Relaxed structures from a DFT study of the aqueous cleavage of the Si-N bond of SiF3-NHSiH3 (a cluster model of silicon nitride) by water (helped by NH4⁺); 3 further explicit waters

They can include metastable forms and fragments. Learned potentials proposed many of the starting structures.

The reactants' complex (3 F, 16 H, 2 N, 4 O and 2 Si atoms, charge +1, singlet), relaxed in B3LYP-D4 in a continuum of water:
27
pbc="F F F"
F 0.321 -1.751 3.484
Si 0.191 -1.377 1.939
F 1.405 -2.168 1.266
F -1.131 -2.08 1.4
N 0.17 0.26 1.661
Si 1.167 1.525 2.332
O -2.544 -1.248 -1.369
N 1.902 0.01 -1.481
O 0.301 2.313 -1.489
O -1.832 1.146 -0.227
O 0.078 -2.084 -1.798
H -0.563 0.581 0.999
H 1.975 2.179 1.275
H 0.321 2.551 2.986
H 2.065 0.89 3.325
H -3.047 -1.816 -0.763
H -3.078 -1.211 -2.179
H 2.529 0.013 -2.292
H 2.465 -0.078 -0.629
H 1.357 0.908 -1.455
H 1.237 -0.799 -1.554
H 0.635 3.018 -0.914
H -0.513 1.977 -1.04
H -2.172 0.323 -0.654
H -2.611 1.635 0.076
H 0.226 -2.884 -1.272
H -0.858 -1.831 -1.627

The products' complex (3 F, 16 H, 2 N, 4 O and 2 Si atoms, charge +1, singlet), relaxed in B3LYP-D4 in a continuum of water:
27
pbc="F F F"
F -3.468 -1.563 -0.349
Si -2.146 -1.044 0.59
F -2.959 -1.447 1.954
F -0.828 -0.536 1.548
N 0.041 1.738 -1.003
Si 0.207 0.971 -2.652
O -1.129 -2.171 -0.109
N 1.643 -1.851 0.127
O -2.275 0.52 0.006
O 0.787 1.072 3.029
O 2.116 0.895 0.673
H -0.021 2.764 -1.038
H 1.425 1.544 -3.253
H 0.323 -0.475 -2.394
H -1.018 1.324 -3.394
H 0.853 1.498 -0.377
H -1.525 -2.718 -0.803
H 0.61 -1.987 0.019
H 1.982 -2.426 0.905
H -0.828 1.39 -0.526
H 1.86 -0.847 0.319
H 2.119 -2.145 -0.732
H -2.999 0.651 -0.624
H 0.06 0.557 2.622
H 0.402 1.938 3.233
H 3.002 1.288 0.643
H 1.764 1.057 1.586

An intermediate (3 F, 16 H, 2 N, 4 O and 2 Si atoms, charge +1, singlet), relaxed in B3LYP-D4 in a continuum of water:
27
pbc="F F F"
F 2.034 2.676 1.393
Si 1.322 1.354 0.744
F 2.553 1.239 -0.405
F -0.009 1.563 1.768
N 1.585 -0.246 1.326
Si 0.825 -0.985 2.709
O 0.234 1.672 -0.579
N 0.112 -1.624 -1.147
O -2.461 -1.171 0.008
O 0.695 0.653 -2.928
O -2.251 1.5 -0.447
H 2.45 -0.688 1.016
H 1.497 -2.293 2.914
H -0.618 -1.23 2.468
H 0.96 -0.187 3.953
H -0.816 1.636 -0.47
H 0.483 1.392 -1.517
H 0.311 -2.582 -1.454
H 0.287 -0.958 -1.923
H -3.262 -1.624 -0.3
H 0.727 -1.373 -0.355
H -0.876 -1.545 -0.826
H -2.38 -1.404 0.948
H 1.587 0.729 -3.306
H 0.089 0.935 -3.632
H -2.43 0.548 -0.235
H -2.647 2.013 0.275

An intermediate (3 F, 16 H, 2 N, 4 O and 2 Si atoms, charge +1, singlet), relaxed in B3LYP-D4 in a continuum of water:
27
pbc="F F F"
F -2.459 2.422 1.299
Si -1.773 1.205 0.441
F -3.272 0.379 0.422
F -0.282 2.063 0.462
N -1.028 -0.151 1.272
Si -1.945 -1.351 2.168
O 0.406 -1.539 -0.588
N 2.165 1.413 -0.714
O 2.813 -1.224 0.365
O 0.285 0.111 -2.533
O -1.78 1.337 -1.234
H 0.389 -0.965 -1.445
H -2.622 -2.288 1.244
H -0.956 -2.109 2.976
H -2.946 -0.758 3.089
H -0.182 -1.043 0.091
H 1.35 -1.5 -0.218
H 1.337 1.737 -0.18
H 1.838 1.133 -1.651
H 2.571 0.579 -0.249
H 2.863 2.16 -0.784
H 3.521 -1.758 -0.032
H 2.886 -1.366 1.323
H 0.048 -0.205 -3.419
H -0.49 0.633 -2.201
H -2.582 0.977 -1.642
H -0.155 0.108 1.739

An intermediate (3 F, 16 H, 2 N, 4 O and 2 Si atoms, charge +1, singlet), relaxed in B3LYP-D4 in a continuum of water:
27
pbc="F F F"
F 2.783 0.76 -1.364
Si 1.303 0.29 -0.882
F 1.793 -1.321 -0.844
F 0.223 -0.032 -2.058
N 0.768 2.171 -1.034
Si 1.31 3.299 0.286
O 0.833 0.354 0.686
N -2.36 -1.497 -0.682
O 0.821 -1.835 2.21
O -0.127 -3.146 -0.05
O -1.927 0.688 1.042
H -0.259 2.202 -1.092
H 0.308 3.218 1.362
H 1.353 4.655 -0.302
H 2.651 2.869 0.723
H -0.946 0.696 1.002
H -2.199 1.555 0.705
H -3.26 -1.957 -0.507
H -2.321 -1.21 -1.666
H 1.083 2.521 -1.948
H -2.267 -0.654 -0.065
H -1.58 -2.163 -0.483
H 0.401 -2.459 1.577
H 0.617 -2.722 -0.52
H 0.9 -0.467 1.254
H 0.18 -1.726 2.929
H -0.084 -4.088 -0.275
